Relaxed crystal structures

KTa2Te4 (C2/m), relaxed in r2SCAN:
{"group": "C2/m", "cell": {"a": 18.057, "b": 3.651, "c": 6.626, "beta": 104.02}, "sites": [["K", "2a", 0, 0, 0], ["Ta", "4i", 0.254, 0, 0.3189], ["Te", "4i", 0.1313, 0, 0.5055], ["Te", "4i", 0.3331, 0, 0.9838]]}

Ta8Nb3W2 (P-1), relaxed in r2SCAN:
{"group": "P-1", "cell": {"a": 5.439, "b": 5.446, "c": 8.03, "alpha": 104.19, "beta": 89.77, "gamma": 95.6}, "sites": [["Ta", "2i", 0.0698, 0.8527, 0.3137], ["Ta", "2i", 0.165, 0.6825, 0.6128], ["Ta", "2i", 0.3161, 0.3869, 0.2377], ["Ta", "2i", 0.4565, 0.0868, 0.8448], ["Nb", "1a", 0, 0, 0], ["Nb", "2i", 0.2244, 0.5442, 0.9255], ["W", "2i", 0.3868, 0.2241, 0.5369]]}
